Relaxed structures from a DFT study of the aqueous equilibrium [Co(H2O)6]³⁺ + H3SiO4⁻ ⇌ [Co(H3SiO4)(H2O)5]²⁺ + H2O; ligand, in any protonation state: silicate

They can include metastable forms and fragments. Learned potentials proposed many of the starting structures.

A dissolved species (1 Co, 13 H, 9 O and 1 Si atoms, charge +2, singlet), relaxed in B3LYP-D4 in a continuum of water:
24
pbc="F F F"
Co -0.274 0.053 -0.94
O 0.019 1.026 0.617
Si 0.517 0.438 2.024
O -0.588 -0.726 2.43
O 1.995 -0.244 1.743
O 0.704 1.555 3.191
O -1.366 -1.264 -0.063
O 0.799 1.355 -1.869
O -1.84 1.138 -1.207
O 1.285 -1.045 -0.711
O -0.649 -0.82 -2.648
H -0.444 -1.331 3.174
H 2.458 -0.762 2.42
H -0.075 1.963 3.598
H -1.233 -1.229 0.926
H -2.311 -1.084 -0.217
H 1.641 0.978 -2.187
H 1.046 2.044 -1.223
H -1.823 1.874 -0.566
H -1.876 1.543 -2.093
H 1.746 -0.883 0.158
H 1.083 -1.997 -0.745
H -0.925 -1.749 -2.553
H 0.111 -0.832 -3.258

A dissolved species (1 Co, 13 H, 9 O and 1 Si atoms, charge +2, singlet), relaxed in B3LYP-D4 in a continuum of water:
24
pbc="F F F"
Co 0.363 0.523 0.718
O -0.363 0.517 -0.992
Si -0.891 -0.77 -1.797
O 0.427 -1.759 -1.927
O -1.993 -1.619 -0.903
O -1.596 -0.403 -3.216
O -0.767 2.036 1.089
O 1.504 -0.982 0.38
O 1.734 1.695 0.048
O -0.992 -0.638 1.445
O 1.109 0.703 2.516
H -0.277 2.808 1.428
H 1.524 1.881 -0.888
H 0.335 -2.674 -2.236
H 1.433 -1.66 1.076
H 2.081 0.77 2.539
H -1.51 -1.093 0.729
H -2.942 -1.446 -1.009
H -1.123 0.13 -3.874
H -1.642 -0.129 1.962
H -1.186 2.319 0.255
H 1.277 -1.432 -0.482
H 2.611 1.267 0.04
H 0.885 -0.046 3.098

A dissolved species (1 Co, 13 H, 9 O and 1 Si atoms, charge +2, singlet), relaxed in B3LYP-D4 in a continuum of water:
24
pbc="F F F"
Co 0.404 0.524 0.701
O -0.283 0.545 -1.024
Si -0.843 -0.716 -1.848
O 0.429 -1.77 -1.929
O -2.017 -1.512 -1
O -1.474 -0.314 -3.292
O -0.658 2.095 1.031
O 1.559 -0.966 0.34
O 1.83 1.691 0.131
O -0.953 -0.665 1.373
O 1.082 0.661 2.529
H -1.399 2.13 0.398
H 1.536 2.236 -0.623
H 0.302 -2.682 -2.232
H 1.531 -1.636 1.046
H 1.985 1.024 2.576
H -1.516 -1.046 0.647
H -2.95 -1.275 -1.124
H -0.952 0.207 -3.921
H -1.567 -0.23 1.992
H -1.048 2.14 1.923
H 1.302 -1.431 -0.505
H 2.59 1.177 -0.199
H 1.107 -0.186 3.011

A dissolved species (1 Co, 13 H, 9 O and 1 Si atoms, charge +2, singlet), relaxed in B3LYP-D4 in a continuum of water:
24
pbc="F F F"
Co 0.647 0.592 0.296
O -0.429 -0.896 0.571
Si -1.547 -1.462 -0.437
O -2.568 -0.189 -0.697
O -2.273 -2.81 0.109
O -0.906 -1.809 -1.919
O 2.16 -0.518 0.728
O 0.824 0.287 -1.599
O 1.882 2.091 0.088
O 0.399 0.987 2.162
O -0.84 1.746 -0.097
H -3.231 -0.211 -1.405
H -2.651 -2.834 1.002
H -0.513 -2.682 -2.081
H 2.892 -0.494 0.085
H 1.859 -1.445 0.77
H 0.377 -0.542 -1.912
H 1.75 0.235 -1.894
H 1.442 2.905 -0.217
H 2.356 2.333 0.904
H -0.12 0.254 2.545
H 1.234 1.02 2.666
H -1.114 2.236 0.7
H -1.632 1.203 -0.371

A dissolved species (1 Co, 13 H, 9 O and 1 Si atoms, charge +2, singlet), relaxed in B3LYP-D4 in a continuum of water:
24
pbc="F F F"
Co -0.897 0.205 -0.279
O 0.715 -0.388 -0.992
Si 2.103 -0.584 -0.214
O 3.335 -1.094 -1.146
O 2.513 0.9 0.382
O 1.77 -1.639 1.019
O -2.642 0.854 0.319
O -0.04 1.639 0.667
O -1.054 1.323 -1.838
O -0.801 -1.001 1.209
O -1.793 -1.19 -1.279
H 3.342 -2.004 -1.48
H 3.247 1.02 1.005
H 2.417 -1.846 1.71
H -3.212 0.157 0.692
H -2.619 1.565 0.984
H -0.292 1.684 1.607
H 0.956 1.565 0.653
H -1.21 2.261 -1.623
H -0.199 1.288 -2.308
H -1.072 -0.595 2.052
H 0.124 -1.355 1.339
H -2.564 -0.863 -1.778
H -2.126 -1.9 -0.7

A dissolved species (1 Co, 13 H, 9 O and 1 Si atoms, charge +2, singlet), relaxed in B3LYP-D4 in a continuum of water:
24
pbc="F F F"
Co -0.326 -0.386 -0.817
O 2.419 -0.393 2.762
Si 1.213 0.161 1.82
O 0.966 -0.692 0.486
O 1.476 1.715 1.313
O -0.183 0.065 2.696
O -1.7 -0.114 0.498
O 1.029 -0.722 -2.159
O -1.66 -0.209 -2.236
O 0.098 1.479 -0.943
O -0.666 -2.282 -0.789
H 3.341 -0.277 2.485
H 1.535 2.456 1.936
H -0.337 0.613 3.48
H -2.204 0.71 0.365
H -1.332 -0.061 1.424
H 1.279 0.092 -2.633
H 0.744 -1.357 -2.843
H -2.488 0.234 -1.978
H -1.331 0.278 -3.014
H -0.688 2.049 -1.021
H 0.611 1.798 -0.148
H -1.607 -2.499 -0.655
H -0.187 -2.659 -0.027

A dissolved species (1 Co, 13 H, 9 O and 1 Si atoms, charge +2, singlet), relaxed in B3LYP-D4 in a continuum of water:
24
pbc="F F F"
Co -0.072 -0.188 -0.913
O 1.064 -0.256 2.388
Si 0.314 1.127 1.866
O 0.487 1.132 0.273
O 0.883 2.457 2.611
O -1.308 1.043 2.161
O 0.721 -1.594 0.124
O -0.932 1.187 -1.973
O 1.545 0.156 -1.896
O -0.535 -1.537 -2.25
O -1.754 -0.449 -0.025
H -0.563 1.252 -2.873
H -1.313 -1.306 -2.79
H 2.193 0.595 -1.314
H 1.84 2.6 2.677
H -1.819 0.05 0.835
H 1.543 -1.938 -0.272
H -1.66 0.926 3.057
H 0.969 -0.578 3.298
H 1.981 -0.637 -2.258
H 0.959 -1.278 1.042
H -1.924 -1.386 0.183
H -1.889 1.035 -2.082
H -0.73 -2.412 -1.866

A dissolved species (1 Co, 13 H, 9 O and 1 Si atoms, charge +2, quintet), relaxed in B3LYP-D4 in a continuum of water:
24
pbc="F F F"
Co 0.655 0.323 -0.263
O -1.088 0.62 -0.459
Si -2.482 -0.108 0.008
O -3.806 0.73 -0.417
O -2.669 -1.543 -0.739
O -2.277 -0.227 1.634
O 1.263 2.272 -0.05
O 0.414 0.205 1.83
O 2.644 -0.17 0.149
O 0.395 -1.747 -0.461
O 1.16 0.389 -2.266
H 0.941 -0.5 2.242
H 2.802 -1.059 0.513
H 1.536 2.522 0.85
H 1.779 -0.299 -2.567
H 0.695 -2.286 0.292
H -1.879 -2.108 -0.786
H -2.911 -0.701 2.194
H -4.012 1.568 0.025
H -0.53 -0.002 2.034
H 0.788 -2.149 -1.255
H 1.963 2.59 -0.647
H 1.51 1.232 -2.603
H 3.107 0.449 0.741

A dissolved species (1 Co, 13 H, 9 O and 1 Si atoms, charge +2, quintet), relaxed in B3LYP-D4 in a continuum of water:
24
pbc="F F F"
Co -0.033 0.034 -0.765
O 0.354 -1.168 0.484
Si 0.504 -1.192 2.118
O 0.708 -2.692 2.706
O 1.84 -0.399 2.601
O -0.901 -0.486 2.595
O -0.49 1.576 -2.092
O -1.766 0.632 0.265
O 1.615 -0.359 -1.977
O -1.198 -1.148 -1.969
O 1.091 1.506 0.214
H -0.025 -3.325 2.673
H 2.002 0.47 2.197
H -1.088 -0.294 3.527
H -1.343 1.493 -2.552
H -0.461 2.48 -1.734
H -1.678 0.361 1.21
H -1.896 1.596 0.271
H 1.642 -1.263 -2.336
H 1.693 0.232 -2.745
H -2.145 -0.925 -1.987
H -0.919 -1.24 -2.897
H 1.891 1.796 -0.256
H 0.606 2.316 0.45

A dissolved species (1 Co, 13 H, 9 O and 1 Si atoms, charge +2, quintet), relaxed in B3LYP-D4 in a continuum of water:
24
pbc="F F F"
Co 0.784 -0.042 -0.119
O -0.526 1.106 -0.457
Si -2.148 1.198 -0.225
O -2.817 2.436 -1.036
O -2.648 -0.279 -0.741
O -2.522 1.516 1.326
O -0.002 -0.505 1.76
O 2.081 1.367 0.724
O 1.818 0.172 -1.879
O 2.229 -1.46 0.364
O -0.29 -1.631 -0.979
H 1.638 1.982 1.333
H 1.984 -2.131 1.024
H -1.249 -1.398 -0.966
H 0.54 -0.222 2.517
H 2.713 0.547 -1.815
H -2.796 2.446 -2.005
H -3.575 -0.556 -0.676
H -2.134 0.947 2.01
H -0.208 -2.463 -0.483
H 2.629 -1.939 -0.382
H 2.813 0.976 1.232
H -0.201 -1.446 1.907
H 1.888 -0.62 -2.438

A dissolved species with 12 outer waters (1 Co, 37 H, 21 O and 1 Si atoms, charge +2, singlet), relaxed in B3LYP-D4 in a continuum of water:
60
pbc="F F F"
Co -0.572 -0.445 -0.579
O -0.157 0.244 1.093
Si 0.107 -0.573 2.447
O -1.245 -1.46 2.748
O 1.335 -1.662 2.295
O 0.486 0.498 3.635
O -2.014 -1.518 0.141
O 0.89 0.592 -1.307
O -1.756 1.047 -0.838
O 0.613 -1.964 -0.37
O -1.08 -1.132 -2.337
H -1.226 -2.215 3.396
H 2.242 -1.296 2.082
H -0.129 1.285 3.676
H -1.902 -1.609 1.123
H -2.904 -1.08 0.001
H 1.732 0.051 -1.329
H 1.104 1.359 -0.696
H -1.527 1.811 -0.233
H -1.771 1.413 -1.778
H 0.931 -2.101 0.555
H 0.168 -2.794 -0.687
H -1.182 -2.108 -2.257
H -0.4 -1.008 -3.068
O -1.88 2.097 -3.24
H -2.402 1.55 -3.846
H -0.958 2.071 -3.592
O 0.772 1.788 -3.816
H 1.427 2.48 -3.997
H 0.927 1.491 -2.891
O 0.663 -0.899 -4.317
H 0.794 0.075 -4.376
H 0.257 -1.157 -5.158
O 3.142 -0.818 -1.212
H 3.811 -0.741 -1.911
H 2.808 -1.729 -1.264
O -1.225 2.554 3.469
H -1.003 3.357 3.965
H -1.202 2.82 2.519
O 1.527 2.692 0.205
H 2.084 3.353 -0.234
H 1.991 2.452 1.048
O -1.098 3.115 0.744
H -0.126 3.112 0.555
H -1.427 3.977 0.446
O -0.805 -3.817 -1.67
H -0.352 -4.434 -2.268
H -1.5 -4.337 -1.235
O 3.663 -0.564 1.566
H 3.576 -0.573 0.589
H 3.483 0.362 1.84
O -1.169 -3.463 4.533
H -2.04 -3.836 4.744
H -0.645 -4.22 4.227
O 2.684 1.873 2.526
H 3.158 2.498 3.095
H 1.971 1.483 3.081
O -4.236 -0.128 -0.245
H -3.639 0.57 -0.581
H -4.775 -0.393 -1.006

A dissolved species with 12 outer waters (1 Co, 37 H, 21 O and 1 Si atoms, charge +2, quintet), relaxed in B3LYP-D4 in a continuum of water:
60
pbc="F F F"
Co 0.466 0.211 -0.245
O -0.926 1.142 -0.828
Si -2.479 1.073 -1.34
O -2.618 1.671 -2.847
O -2.863 -0.516 -1.269
O -3.414 1.996 -0.365
O -0.039 0.268 1.76
O 1.65 1.935 -0.002
O 1.21 -0.057 -2.207
O 2.088 -0.947 0.319
O -0.553 -1.632 -0.445
H 1.172 2.607 0.558
H 2.004 -1.553 1.11
H -1.471 -1.418 -0.749
H 0.639 0.693 2.369
H 1.755 0.734 -2.482
H -2.024 1.205 -3.492
H -3.814 -0.826 -1.185
H -3.031 2.132 0.543
H -0.659 -2.044 0.447
H 2.395 -1.526 -0.414
H 2.489 1.736 0.485
H -0.267 -0.63 2.114
H 1.777 -0.854 -2.308
O -6.111 1.278 -0.178
H -5.188 1.618 -0.177
H -6.409 1.351 0.741
O 3.747 1.021 1.441
H 4.694 1.158 1.287
H 3.524 0.144 1.069
O -0.767 0.244 -4.233
H -0.087 0.055 -3.549
H -1.093 -0.626 -4.509
O 2.388 2.285 -2.649
H 2.232 2.431 -1.69
H 3.35 2.325 -2.762
O -5.401 -1.22 -1.04
H -5.545 -1.889 -0.354
H -5.773 -0.379 -0.67
O 0.38 3.596 1.682
H -0.555 3.299 1.779
H 0.352 4.556 1.554
O -2.025 2.225 1.934
H -2.466 2.242 2.798
H -1.44 1.431 1.947
O 1.677 1.616 3.257
H 1.358 2.47 2.899
H 2.524 1.457 2.79
O 2.692 -2.441 -1.945
H 3.535 -2.43 -2.427
H 2.123 -3.057 -2.434
O 2.073 -2.831 2.21
H 2.671 -2.727 2.965
H 2.496 -3.488 1.596
O 3.186 -4.346 0.274
H 2.729 -5.172 0.053
H 3.044 -3.765 -0.5
O -0.564 -2.331 2.192
H 0.34 -2.694 2.353
H -1.178 -2.808 2.77
